Relaxed surfaces of V3Cr4 (R3m)

Miller indices refer to the conventional cell with roughly a = 4.0 Å, c = 17.4 Å. A slab's termination, or an adsorbate's site, needn't be the most stable one. Unless it was free, the lattice is the bulk crystal's, which may come from another functional.

A (11-20) slab (24 Cr and 18 V atoms), relaxed in PBEsol:
42
Lattice="6.2731 0 0 -2.6119 6.5063 0 0 0 24.6795" pbc="T T F"
V 2.429 0.954 7.264
V 0.661 2.797 7.287
V 3.635 6.496 7.302
Cr 4.635 1.872 7.367
Cr 3.055 3.736 7.419
Cr -0.935 4.661 7.375
Cr 1.339 5.559 7.383
Cr 4.332 0.483 9.296
Cr 0.371 1.402 9.272
Cr 2.67 2.333 9.289
V -1.285 3.25 9.315
V 1.07 4.211 9.305
Cr 3.332 5.12 9.3
V -0.637 6.053 9.291
V 0.001 0.003 11.328
V 2.389 0.962 11.325
Cr 4.638 1.862 11.328
V 0.676 2.788 11.333
Cr 3.035 3.739 11.341
Cr -0.945 4.659 11.34
Cr 1.365 5.588 11.338
Cr 4.341 0.486 13.339
Cr 0.361 1.406 13.339
Cr 2.671 2.335 13.341
V -0.63 6.041 13.346
V -1.305 3.256 13.352
V 1.083 4.215 13.355
Cr 3.332 5.115 13.351
V 2.376 0.957 15.374
Cr 4.638 1.867 15.379
V 0.669 2.8 15.388
Cr 3.026 3.736 15.384
Cr -0.935 4.655 15.408
Cr 1.364 5.586 15.39
V -2.591 6.503 15.365
Cr 4.361 0.483 17.26
Cr 0.371 1.408 17.305
Cr 2.645 2.306 17.296
Cr 3.329 5.125 17.312
V 4.94 3.243 17.377
V 1.123 4.207 17.416
V -0.645 6.05 17.393

A (10-17) slab (24 Cr and 18 V atoms), relaxed in PBEsol with the first 14 atoms held:
42
Lattice="4.0478 0 0 -2.0239 10.0396 0 0 0 24.7945" pbc="T T F"
V 0 7.208 11.345
Cr 2.024 0.018 11.371
Cr 0 1.425 11.41
V 2.024 2.856 11.414
Cr 0 4.307 11.39
V 2.024 5.723 11.417
Cr 2.024 8.604 11.398
V 0 0.024 13.378
Cr 2.024 1.421 13.431
Cr 0 2.874 13.403
Cr 2.024 4.281 13.442
V 0 5.712 13.447
Cr 2.024 7.163 13.422
V 0 8.579 13.449
V 0 1.518 7.277
V 0 7.162 7.338
Cr 2.024 2.913 7.442
Cr 0 4.354 7.437
Cr 2.024 5.723 7.413
Cr 2.024 8.583 7.42
V 0 9.993 7.371
Cr 2.024 1.437 9.341
V 2.024 4.34 9.335
Cr 0 5.753 9.347
Cr 2.024 7.196 9.316
V 0 0.001 9.359
V 0 2.852 9.382
Cr 0 8.605 9.356
V 2.024 2.886 15.423
V 0 1.408 15.478
Cr 0 4.29 15.488
Cr 2.024 5.726 15.478
Cr 0 7.132 15.487
V 2.024 8.575 15.468
Cr 0 10.033 15.461
Cr 0 2.871 17.371
Cr 2.024 7.167 17.408
Cr 0 8.589 17.356
Cr 2.024 9.958 17.418
V 2.024 1.374 17.487
V 2.024 4.272 17.506
V 0 5.79 17.478

A (21-37) slab (36 Cr and 27 V atoms), relaxed in PBEsol with the first 21 atoms held:
63
Lattice="8.4924 0 0 -1.7397 8.3123 0 0 0 23.9624" pbc="T T F"
V 4.354 0.406 10.832
Cr 0.504 1.562 10.805
Cr 5.092 2.762 10.816
Cr 1.197 3.955 10.821
V 5.788 5.154 10.83
V 1.958 6.294 10.791
Cr 6.508 7.526 10.828
V 6.591 0.559 11.961
Cr 2.649 1.79 11.998
V 7.248 2.982 12.002
Cr 3.398 4.138 11.975
Cr -0.506 5.339 11.986
Cr 4.091 6.532 11.991
V 0.189 7.731 12
V 0.993 3.136 13.131
Cr 6.292 6.715 13.145
Cr 0.232 0.797 13.161
V 4.823 1.995 13.171
Cr 5.543 4.367 13.168
V 1.649 5.559 13.172
Cr 2.388 7.916 13.156
V 0.018 6.692 7.34
V 2.299 0.917 7.426
V 3.803 5.682 7.432
Cr 7.072 2.021 7.538
Cr 3.058 3.349 7.5
Cr -0.693 4.477 7.502
Cr 4.556 8.021 7.503
V 4.624 1.138 8.409
V 5.319 3.581 8.439
Cr 0.701 2.322 8.492
Cr 1.467 4.701 8.492
Cr 6.073 5.91 8.46
Cr 2.136 7.095 8.487
V 6.749 8.254 8.456
Cr 2.181 0.181 9.611
Cr 6.785 1.389 9.622
V 2.905 2.58 9.627
V 7.55 3.749 9.611
Cr 3.637 4.976 9.642
Cr 4.359 7.314 9.608
V -0.282 6.146 9.661
Cr 7.039 2.176 14.345
V -0.777 4.538 14.349
V 3.869 5.708 14.312
Cr 2.428 0.984 14.358
Cr 3.118 3.358 14.353
Cr -0.057 6.92 14.361
V 4.562 8.133 14.367
V 0.036 0.006 15.528
Cr 4.61 1.254 15.497
Cr 5.322 3.598 15.464
Cr 1.429 4.743 15.504
Cr 6.019 5.985 15.496
V 2.148 7.148 15.534
V 0.696 2.413 15.567
Cr -0.264 6.211 16.421
Cr 2.211 0.279 16.461
Cr 7.407 3.866 16.496
Cr 4.413 7.373 16.468
V 6.732 1.598 16.578
V 3.036 2.601 16.568
V 3.656 5.034 16.58

A (02-27) slab (32 Cr and 24 V atoms), relaxed in PBEsol with the first 28 atoms held:
56
Lattice="4.0478 0 0 2.0239 14.229 0 0 0 24.6497" pbc="T T F"
V 2.024 4.107 10.148
Cr 2.024 0.087 10.181
V 4.048 2.076 10.15
Cr 4.048 6.158 10.161
Cr 2.024 8.179 10.153
Cr 4.048 10.232 10.167
V 2.024 12.309 10.199
Cr 4.048 0.057 11.588
Cr 2.024 2.11 11.601
V 4.048 4.187 11.633
Cr 2.024 6.194 11.615
V 4.048 8.183 11.584
V 2.024 10.214 11.583
Cr 4.048 12.265 11.596
V 2.024 0.061 13.018
V 4.048 2.092 13.017
Cr 2.024 4.143 13.03
Cr 4.048 6.164 13.022
Cr 2.024 8.217 13.036
Cr 2.024 12.301 13.049
V 4.048 10.294 13.067
Cr 4.048 0.095 14.47
V 2.024 2.172 14.501
Cr 4.048 4.179 14.483
V 2.024 6.168 14.453
V 4.048 8.199 14.451
Cr 2.024 10.25 14.464
Cr 4.048 12.271 14.456
V 2.024 0.216 7.292
V 4.048 6.56 7.296
Cr 2.024 8.284 7.269
Cr 4.048 9.749 7.343
V 2.024 4.1 7.395
Cr 2.024 12.437 7.432
Cr 4.048 1.851 7.45
Cr 4.048 0.046 8.733
Cr 2.024 2.088 8.695
Cr 4.048 4.158 8.694
V 2.024 6.22 8.711
V 2.024 10.215 8.681
V 4.048 12.256 8.674
Cr 4.048 8.21 8.838
V 2.024 0.099 15.924
Cr 4.048 2.138 15.918
Cr 2.024 4.166 15.889
Cr 4.048 10.248 15.907
V 2.024 12.301 15.893
Cr 4.048 6.183 15.952
V 2.024 8.231 15.98
Cr 2.024 2.444 17.241
Cr 4.048 8.188 17.177
Cr 2.024 10.493 17.221
Cr 4.048 11.972 17.202
V 4.048 0.275 17.311
V 2.024 5.957 17.291
V 4.048 3.998 17.384

A (12-35) slab (36 Cr and 27 V atoms), relaxed in PBEsol with the first 23 atoms held:
63
Lattice="6.2731 0 0 1.306 10.6296 0 0 0 25.5238" pbc="T T F"
Cr 3.33 8.069 10.811
Cr 5.331 10.135 10.996
V 6.055 1.568 11.193
Cr 1.732 3.641 11.359
V 3.661 5.716 11.517
V 5.637 7.785 11.693
Cr 1.364 9.852 11.878
Cr 2.024 1.293 12.05
Cr 4.025 3.359 12.235
V 6.055 5.422 12.432
Cr 1.732 7.494 12.598
V 3.661 9.569 12.756
V 4.331 1.009 12.932
Cr 6.331 3.076 13.117
Cr 2.024 5.146 13.289
Cr 4.025 7.213 13.474
V 6.055 9.275 13.67
Cr 0.426 0.718 13.836
V 2.355 2.794 13.994
V 4.331 4.863 14.17
Cr 6.331 6.929 14.355
Cr 2.024 9 14.527
Cr 2.719 0.437 14.713
Cr 6.8 9.243 7.512
V 1.137 0.749 7.589
Cr 3.205 2.553 7.817
V 4.834 4.846 7.943
V 6.998 6.858 8.043
Cr 2.613 8.974 8.231
Cr 3.295 0.436 8.339
Cr 5.295 2.516 8.516
V 1.086 4.488 8.618
Cr 2.974 6.62 8.932
V 4.986 8.621 8.976
V 5.655 0.082 9.206
Cr 1.379 2.151 9.387
Cr 3.337 4.224 9.562
Cr 5.329 6.256 9.729
V 1.067 8.334 9.971
Cr 3.036 10.412 10.116
V 3.678 1.857 10.32
V 5.659 3.942 10.433
Cr 1.373 5.98 10.631
V 4.725 2.505 14.902
Cr 6.687 4.583 15.049
V 2.356 6.633 15.243
V 4.333 8.725 15.396
Cr 5.021 0.169 15.587
Cr 0.723 2.223 15.764
Cr 2.693 4.286 15.974
V 4.735 6.345 16.196
Cr 6.703 8.443 16.32
V 2.361 10.476 16.494
V 3.012 1.927 16.719
Cr 5.027 3.92 16.798
Cr 0.778 6.039 17.021
Cr 2.776 8.071 17.193
Cr 5.44 1.573 17.343
V 4.779 10.138 17.427
V 0.903 3.785 17.578
V 2.96 5.777 17.794
Cr 4.919 7.932 17.885
Cr 7.027 9.841 18.004

A (01-13) slab (44 Cr and 33 V atoms), relaxed in PBEsol with the first 29 atoms held:
77
Lattice="4.0478 0 0 2.0239 20.3864 0 0 0 25.4007" pbc="T T F"
Cr 4.048 0.663 10.687
Cr 4.048 19.033 10.838
V 2.024 16.986 10.969
V 4.048 14.961 11.114
Cr 2.024 12.979 11.284
V 4.048 10.978 11.443
Cr 2.024 8.904 11.558
Cr 4.048 6.855 11.688
Cr 2.024 4.84 11.839
V 4.048 2.793 11.97
V 2.024 0.767 12.115
Cr 2.024 19.172 12.285
V 4.048 17.171 12.444
Cr 2.024 15.096 12.559
Cr 4.048 13.048 12.689
Cr 2.024 11.032 12.84
V 4.048 8.985 12.971
V 2.024 6.96 13.116
Cr 4.048 4.978 13.286
V 2.024 2.977 13.445
Cr 4.048 0.903 13.56
Cr 4.048 19.241 13.691
Cr 2.024 17.225 13.841
V 4.048 15.178 13.972
V 2.024 13.153 14.117
Cr 4.048 11.171 14.287
V 2.024 9.17 14.446
Cr 4.048 7.095 14.561
Cr 2.024 5.047 14.692
V 2.024 6.72 7.48
Cr 4.048 8.583 7.476
Cr 4.048 4.683 7.691
Cr 4.048 0.566 7.794
Cr 2.024 2.028 7.768
V 4.048 19.251 7.942
V 2.024 16.839 8.217
V 2.024 12.848 8.449
Cr 4.048 14.596 8.491
Cr 2.024 8.674 8.649
Cr 4.048 10.577 8.597
Cr 4.048 6.673 8.823
V 2.024 4.628 8.925
V 4.048 2.585 9.074
Cr 2.024 0.607 9.374
V 2.024 19.004 9.388
Cr 4.048 16.949 9.512
Cr 2.024 14.875 9.651
Cr 4.048 12.837 9.8
V 2.024 10.8 9.919
V 4.048 8.77 10.15
Cr 2.024 6.772 10.29
V 4.048 4.77 10.423
Cr 2.024 2.723 10.56
Cr 4.048 3.031 14.834
V 2.024 0.963 14.963
V 2.024 19.36 15.135
Cr 4.048 17.376 15.28
V 2.024 15.373 15.487
Cr 4.048 13.285 15.602
Cr 2.024 11.262 15.729
Cr 4.048 9.208 15.875
V 2.024 7.131 16.031
Cr 2.024 3.131 16.177
V 4.048 5.115 16.162
V 4.048 1.18 16.475
Cr 4.048 19.457 16.596
Cr 4.048 15.614 16.747
Cr 2.024 17.503 16.765
V 2.024 13.416 16.907
V 4.048 11.391 17.005
Cr 2.024 9.168 17.085
V 4.048 7.356 17.409
Cr 2.024 4.754 17.551
Cr 2.024 1.659 17.75
Cr 4.048 3.249 17.755
V 2.024 19.517 17.895
V 4.048 17.513 18.027

A (11-29) slab (32 Cr and 24 V atoms), relaxed in PBEsol with the first 22 atoms held:
56
Lattice="7.011 0 0 -1.1685 8.4116 0 0 0 25.5269" pbc="T T F"
Cr 2.337 4.564 10.647
Cr 1.168 1.962 10.857
V 5.842 7.746 11.041
V 4.674 5.136 11.243
Cr 3.505 2.561 11.482
V 1.168 8.382 11.705
Cr 0 5.732 11.865
Cr 5.842 3.103 12.048
Cr 4.674 0.501 12.258
V 2.337 6.285 12.442
V 1.168 3.675 12.644
Cr 0 1.1 12.883
V 4.674 6.921 13.105
Cr 3.505 4.271 13.266
Cr 2.337 1.642 13.449
Cr 0 7.452 13.659
V 5.842 4.824 13.843
V 4.674 2.214 14.045
Cr 2.337 8.051 14.283
V 1.168 5.46 14.506
Cr 0 2.81 14.667
Cr 5.842 0.182 14.849
Cr 0.031 6.874 7.538
V 5.695 4.45 7.659
Cr 4.747 1.705 7.886
Cr 2.278 7.451 7.985
V -0.048 2.26 8.232
Cr 1.1 4.92 8.151
V 4.616 8.048 8.414
Cr 3.394 5.513 8.686
V 2.327 2.934 8.8
Cr 1.144 0.232 9.06
Cr 5.842 6.037 9.251
Cr 4.69 3.441 9.458
V 3.514 0.827 9.624
V 1.186 6.604 9.898
Cr 0.012 3.998 10.063
V 5.865 1.425 10.31
Cr 3.513 7.2 10.462
Cr 3.507 5.996 15.066
V 2.32 3.362 15.216
V 1.163 0.773 15.449
Cr 5.831 6.598 15.664
V 4.681 3.965 15.912
Cr 3.487 1.33 16.068
Cr 1.171 7.142 16.256
Cr 0.043 4.564 16.45
V 5.861 1.847 16.706
V 3.579 7.678 16.915
Cr 2.433 5.124 17.031
V 1.226 2.578 17.328
Cr -1.104 8.24 17.386
Cr 4.698 5.669 17.517
Cr 3.389 3.169 17.653
V 2.362 0.399 17.876
V 0.048 6.236 18.043

A (01-15) slab (20 Cr and 15 V atoms), relaxed in PBEsol with the first 13 atoms held:
35
Lattice="4.0478 0 0 2.0239 8.2477 0 0 0 26.5608" pbc="T T F"
V 4.048 6.079 11.145
Cr 2.024 8.097 11.514
Cr 2.024 1.841 11.858
Cr 4.048 3.86 12.229
V 2.024 5.9 12.621
Cr 4.048 7.88 12.952
V 4.048 1.596 13.268
V 2.024 3.596 13.619
Cr 4.048 5.613 13.989
Cr 2.024 7.605 14.332
Cr 2.024 1.376 14.703
V 4.048 3.417 15.095
Cr 2.024 5.396 15.426
Cr 2.024 0.881 7.477
V 4.048 2.566 7.69
Cr 2.024 4.718 8.193
V 4.048 6.556 8.293
V 4.048 0.356 8.658
Cr 2.024 2.359 9.06
Cr 4.048 4.351 9.356
Cr 2.024 6.343 9.722
V 2.024 0.131 10.117
Cr 4.048 2.109 10.489
V 2.024 4.086 10.823
V 4.048 7.34 15.763
V 4.048 1.101 16.073
Cr 2.024 3.137 16.464
Cr 4.048 5.124 16.847
Cr 2.024 7.084 17.199
V 2.024 0.895 17.546
Cr 4.048 2.879 17.897
V 2.024 4.76 18.193
V 4.048 6.754 18.483
Cr 4.048 0.946 18.832
Cr 2.024 2.45 19.124

A (01-13) slab (44 Cr and 33 V atoms), relaxed in PBEsol with the first 29 atoms held:
77
Lattice="4.0478 0 0 2.0239 20.3864 0 0 0 25.4399" pbc="T T F"
V 2.024 18.979 10.757
Cr 4.048 16.905 10.872
Cr 2.024 14.856 11.002
Cr 4.048 12.841 11.153
V 2.024 10.794 11.284
V 4.048 8.769 11.429
Cr 2.024 6.787 11.599
V 4.048 4.786 11.758
Cr 2.024 2.711 11.873
Cr 4.048 0.663 12.004
Cr 4.048 19.033 12.154
V 2.024 16.986 12.285
V 4.048 14.961 12.43
Cr 2.024 12.979 12.6
V 4.048 10.978 12.759
Cr 2.024 8.904 12.874
Cr 4.048 6.855 13.005
Cr 2.024 4.84 13.155
V 4.048 2.793 13.286
V 2.024 0.767 13.431
Cr 2.024 19.172 13.601
V 4.048 17.171 13.76
Cr 2.024 15.096 13.875
Cr 4.048 13.048 14.006
Cr 2.024 11.032 14.156
V 4.048 8.985 14.287
V 2.024 6.96 14.432
Cr 4.048 4.978 14.602
V 2.024 2.977 14.761
V 4.048 6.442 7.369
V 2.024 4.329 7.525
V 2.024 0.561 7.718
Cr 4.048 2.162 7.741
Cr 2.024 18.881 7.995
Cr 2.024 14.739 8.129
Cr 4.048 16.223 8.088
V 4.048 13.027 8.28
V 2.024 10.52 8.535
V 2.024 6.571 8.677
Cr 4.048 8.446 8.705
Cr 4.048 4.547 8.825
Cr 2.024 2.478 9.001
Cr 4.048 0.447 9.153
V 4.048 18.815 9.238
V 2.024 16.786 9.386
V 2.024 12.794 9.704
Cr 4.048 14.795 9.685
Cr 4.048 10.718 9.829
Cr 2.024 8.668 9.957
Cr 4.048 6.649 10.137
V 2.024 4.611 10.281
V 4.048 2.578 10.457
Cr 2.024 0.595 10.593
Cr 4.048 0.897 14.902
Cr 4.048 19.245 14.993
Cr 2.024 17.219 15.138
V 4.048 15.145 15.313
V 2.024 13.158 15.415
Cr 4.048 11.169 15.648
V 2.024 9.162 15.809
Cr 4.048 7.096 15.921
Cr 2.024 5.069 16.008
Cr 4.048 3.037 16.185
V 2.024 0.982 16.341
V 2.024 19.336 16.472
Cr 4.048 17.343 16.56
V 2.024 15.288 16.83
Cr 2.024 11.594 16.907
Cr 4.048 13.203 16.868
Cr 4.048 9.242 16.989
V 2.024 6.994 17.254
Cr 2.024 3.447 17.476
V 4.048 5.004 17.488
V 4.048 1.264 17.682
Cr 4.048 19.23 17.738
Cr 2.024 17.202 17.916
Cr 4.048 15.702 18.037

A (1 1 -2 12) slab (36 Cr and 27 V atoms), relaxed in PBEsol with the first 23 atoms held:
63
Lattice="7.011 0 0 2.337 9.9714 0 0 0 25.0059" pbc="T T F"
Cr 4.674 9.714 10.636
Cr 3.505 2.371 10.825
V 4.674 5.017 11.038
Cr 5.842 7.613 11.181
V 4.674 0.225 11.307
V 5.842 2.837 11.473
Cr 7.011 5.465 11.66
Cr 8.179 8.071 11.818
Cr 7.011 0.728 12.006
V 1.168 3.374 12.219
Cr 2.337 5.97 12.363
V 3.505 8.553 12.489
V 2.337 1.194 12.655
Cr 3.505 3.821 12.842
Cr 4.674 6.427 12.999
Cr 5.842 9.056 13.188
V 4.674 1.731 13.401
Cr 5.842 4.327 13.545
V 7.011 6.91 13.67
V 8.179 9.522 13.837
Cr 7.011 2.178 14.024
Cr 1.168 4.784 14.181
Cr 2.337 7.413 14.37
Cr 7.088 7.419 7.55
V 5.701 0.097 7.666
Cr 7.187 2.483 7.843
V 8.202 5.135 7.886
V 2.303 7.822 7.964
Cr 1.105 0.475 8.185
Cr 2.271 3.033 8.316
Cr 3.459 5.705 8.526
V 4.682 8.383 8.585
Cr 3.405 0.967 8.84
V 4.641 3.515 8.866
V 5.813 6.153 9.082
Cr 7.02 8.75 9.312
Cr 5.823 1.381 9.468
Cr 7.015 4.005 9.64
V 8.184 6.635 9.873
Cr 2.349 9.244 9.985
V 1.182 1.855 10.19
V 2.351 4.481 10.309
Cr 3.516 7.113 10.464
V 1.146 0.095 14.567
Cr 2.325 2.699 14.716
V 3.503 5.276 14.848
V 4.649 7.888 14.967
Cr 3.484 0.559 15.179
Cr 4.691 3.152 15.358
Cr 5.825 5.758 15.552
V 7.026 8.414 15.771
Cr 5.84 1.023 15.932
V 7.076 3.554 16.094
V 8.196 6.151 16.247
Cr 2.398 8.867 16.361
Cr 1.17 1.436 16.537
Cr 2.405 4.062 16.642
V 3.544 6.766 16.947
Cr 4.691 9.363 16.956
V 3.492 1.962 17.106
V 4.711 4.516 17.199
Cr 5.668 7.308 17.343
Cr 7.017 9.833 17.484

A (10-10) slab (36 Cr and 27 V atoms), relaxed in PBEsol with the first 21 atoms held:
63
Lattice="4.0478 0 0 0 17.4645 0 0 0 23.908" pbc="T T F"
V 2.024 0 10.785
V 2.024 2.579 10.785
Cr 2.024 4.995 10.785
V 2.024 7.482 10.785
Cr 2.024 10.033 10.785
Cr 2.024 12.504 10.785
Cr 2.024 14.989 10.785
Cr 0 0.861 11.954
Cr 0 3.346 11.954
V 0 5.821 11.954
V 0 8.401 11.954
Cr 0 10.817 11.954
V 0 13.303 11.954
Cr 0 15.854 11.954
V 2.024 1.66 13.122
Cr 2.024 4.211 13.122
Cr 2.024 6.683 13.122
Cr 2.024 9.167 13.122
V 2.024 11.643 13.122
V 2.024 14.222 13.122
Cr 2.024 16.638 13.122
V 0 2.487 7.354
V 0 7.395 7.377
Cr 0 12.406 7.449
V 0 17.343 7.412
Cr 0 4.855 7.488
Cr 0 9.965 7.501
Cr 0 14.904 7.476
Cr 2.024 0.833 8.443
Cr 2.024 3.311 8.444
V 2.024 5.792 8.431
V 2.024 8.378 8.42
Cr 2.024 10.81 8.438
V 2.024 13.279 8.399
Cr 2.024 15.836 8.465
V 0 1.669 9.586
Cr 0 4.2 9.591
Cr 0 6.69 9.575
Cr 0 9.175 9.58
V 0 11.669 9.615
V 0 14.216 9.591
Cr 0 16.655 9.606
V 0 0.005 14.313
V 0 2.547 14.297
Cr 0 4.985 14.314
V 0 7.473 14.319
Cr 0 10.018 14.315
Cr 0 12.511 14.342
Cr 0 14.99 14.3
Cr 2.024 10.84 15.45
Cr 2.024 15.878 15.445
Cr 2.024 0.895 15.481
Cr 2.024 3.35 15.462
V 2.024 5.844 15.488
V 2.024 8.417 15.503
V 2.024 13.351 15.487
Cr 0 4.286 16.404
Cr 0 9.271 16.426
Cr 0 16.725 16.433
V 0 1.763 16.547
Cr 0 6.758 16.457
V 0 11.719 16.499
V 0 14.391 16.537

A (1 2 -3 11) slab (44 Cr and 33 V atoms), relaxed in PBEsol with the first 29 atoms held:
77
Lattice="8.4924 0 0 -3.6691 9.5618 0 0 0 25.574" pbc="T T F"
V 5.129 6.837 10.732
Cr 2.009 3.271 10.898
V 3.669 9.287 11.024
Cr 0.53 5.73 11.173
Cr 5.913 2.158 11.349
Cr -0.922 8.176 11.473
V 1.27 1.073 11.749
V 4.472 4.598 11.66
Cr 2.973 7.068 11.915
V -0.19 3.523 12.041
Cr 1.495 9.527 12.19
Cr -1.615 5.955 12.366
Cr 3.712 2.412 12.49
V -3.055 8.395 12.677
V 2.235 4.87 12.766
Cr 7.607 1.303 12.933
V 0.775 7.32 13.059
Cr 6.129 3.763 13.208
Cr 3.019 0.191 13.384
Cr 4.676 6.209 13.507
V 1.578 2.631 13.694
V 3.199 8.667 13.783
Cr 0.079 5.101 13.95
V 5.409 1.556 14.076
Cr -1.399 7.56 14.225
Cr 3.984 3.988 14.401
Cr 0.818 0.444 14.525
V 2.543 6.428 14.711
V -0.659 2.903 14.801
Cr 3.051 6.055 7.487
Cr 0.033 2.499 7.588
V 1.912 8.55 7.666
V -1.254 5.032 7.802
Cr 4.047 1.394 8.037
V 5.521 7.4 8.077
Cr 2.453 4.042 8.213
Cr 7.89 0.471 8.413
Cr 1.085 6.393 8.437
V 6.449 2.778 8.519
V -0.391 8.832 8.648
Cr 4.944 5.251 8.823
V 1.76 1.716 8.963
Cr 3.425 7.687 9.133
Cr 0.306 4.122 9.302
Cr 5.649 0.579 9.428
V -1.123 6.569 9.578
V 4.188 3.023 9.669
Cr -2.616 9.022 9.827
V 2.71 5.469 10.052
Cr -0.434 1.936 10.177
Cr 1.275 7.931 10.327
Cr 6.604 4.381 10.444
V 3.496 0.8 10.635
Cr 1.03 8.891 14.993
V 6.372 5.355 15.106
Cr 3.25 1.791 15.236
Cr 4.94 7.799 15.407
Cr 1.79 4.226 15.527
V 7.136 0.683 15.775
V 0.294 6.691 15.849
Cr 5.684 3.158 16.038
V -1.153 9.13 16.123
Cr 4.193 5.597 16.278
Cr 1.103 2.031 16.442
Cr 2.708 7.989 16.563
V -0.367 4.464 16.82
V 4.861 0.899 16.919
Cr -1.968 6.923 16.978
V 3.451 3.329 17.196
Cr -3.407 9.32 17.169
Cr 2.063 5.625 17.333
Cr 7.384 2.394 17.388
V 0.565 8.095 17.66
Cr 2.706 1.125 17.807
V 5.766 4.807 17.765
V 4.353 7.227 18.006
Cr 1.433 3.67 18.147
